Relaxed point defects in TaInHf3Sn3Ni4 (P-4m2)

Each is one defect in a periodic cell, named by the atoms that it adds and removes. Nearby atoms may have rearranged, and its site needn't be the most stable one. Unless it was free, the lattice is the bulk crystal's, which may come from another functional.

One Ni vacancy (Hf30In10Ni39Sn30Ta10), relaxed in r2SCAN:
119
Lattice="8.5482 -4.2741 0 4.2741 8.5482 0 0 0 24.1663" pbc="T T T"
Ni 0 0 0.012
Ni 4.27 0 0.008
Ni 8.548 0 0.005
Ni 4.274 4.274 0.005
Ni 8.552 4.274 0.008
Ta 4.274 -2.137 1.502
Ta 8.548 -2.134 1.494
In 2.137 -0.001 1.481
In 6.41 -0.001 1.464
Ta 4.272 2.138 1.499
Ta 8.55 2.136 1.499
In 2.137 4.274 1.465
In 6.412 4.275 1.464
In 10.685 4.275 1.481
Ta 4.275 6.408 1.494
Ni 6.408 -2.14 2.944
Ni 2.138 2.132 2.941
Ni 6.411 2.137 2.94
Ni 10.684 2.142 2.941
Ni 6.414 6.414 2.944
Sn 4.274 -2.137 4.465
Sn 8.549 -2.142 4.467
Hf 2.067 -0.004 4.526
Hf 6.413 0.004 4.477
Sn 4.262 2.125 4.466
Sn 8.561 2.149 4.466
Hf 2.137 4.274 4.474
Hf 6.409 4.27 4.477
Hf 10.755 4.278 4.526
Sn 4.273 6.416 4.467
Ni 4.272 -0.003 5.98
Ni 8.551 -0.001 5.991
Ni 4.271 4.275 5.991
Ni 8.55 4.277 5.98
Hf 8.552 -2.203 7.454
Hf 4.274 -2.137 7.507
Sn 2.131 -0.001 7.508
Sn 6.422 -0.011 7.51
Hf 4.277 2.135 7.504
Hf 8.545 2.14 7.504
Sn 2.137 4.274 7.511
Sn 6.401 4.286 7.51
Sn 10.691 4.275 7.508
Hf 4.271 6.477 7.454
Ni 6.418 -2.135 9.028
Ni 2.132 2.142 9.026
Ni 6.411 2.137 9.028
Ni 10.691 2.133 9.026
Ni 6.404 6.409 9.028
Sn 8.549 -2.138 10.537
Sn 4.274 6.412 10.537
Sn 4.274 -2.137 10.551
Hf 2.139 0.001 10.555
Hf 6.411 -0.002 10.553
Sn 4.273 2.138 10.552
Sn 8.55 2.136 10.552
Hf 2.137 4.274 10.551
Hf 6.412 4.276 10.553
Hf 10.684 4.273 10.555
Ni 0 0 12.073
Ni 4.274 0 12.077
Ni 8.548 -0.002 12.075
Ni 4.274 4.276 12.075
Ni 8.548 4.274 12.077
Hf 4.274 -2.137 13.601
Hf 8.548 -2.138 13.596
Sn 2.137 0 13.603
Sn 6.411 0 13.603
Hf 4.274 2.138 13.6
Hf 8.548 2.137 13.6
Sn 2.137 4.274 13.602
Sn 6.411 4.274 13.603
Sn 10.686 4.274 13.603
Hf 4.274 6.412 13.596
Ni 6.411 -2.137 15.127
Ni 2.137 2.137 15.127
Ni 6.411 2.137 15.127
Ni 10.685 2.137 15.127
Ni 6.411 6.411 15.127
Sn 8.548 -2.137 16.649
Sn 4.274 6.411 16.649
Sn 4.274 -2.137 16.65
Hf 2.137 0 16.657
Hf 6.411 0 16.656
Sn 4.274 2.137 16.65
Sn 8.548 2.137 16.65
Hf 2.137 4.274 16.656
Hf 6.411 4.274 16.656
Hf 10.686 4.274 16.657
Ni 0 0 18.18
Ni 4.274 0 18.181
Ni 8.548 0 18.18
Ni 4.274 4.274 18.18
Ni 8.548 4.274 18.181
Hf 4.274 -2.137 19.695
Hf 8.548 -2.137 19.694
Sn 2.137 0 19.708
Sn 6.411 0 19.706
Hf 4.274 2.137 19.694
Hf 8.548 2.137 19.694
Sn 2.137 4.274 19.705
Sn 6.411 4.274 19.706
Sn 10.685 4.274 19.708
Hf 4.274 6.411 19.694
Ni 6.411 -2.137 21.236
Ni 2.137 2.137 21.236
Ni 6.411 2.137 21.235
Ni 10.685 2.137 21.236
Ni 6.411 6.411 21.236
In 4.274 -2.137 22.713
In 8.549 -2.138 22.711
Ta 2.137 0 22.686
Ta 6.411 0 22.68
In 4.274 2.136 22.712
In 8.548 2.138 22.712
Ta 2.137 4.274 22.679
Ta 6.412 4.275 22.68
Ta 10.685 4.274 22.686
In 4.274 6.412 22.711
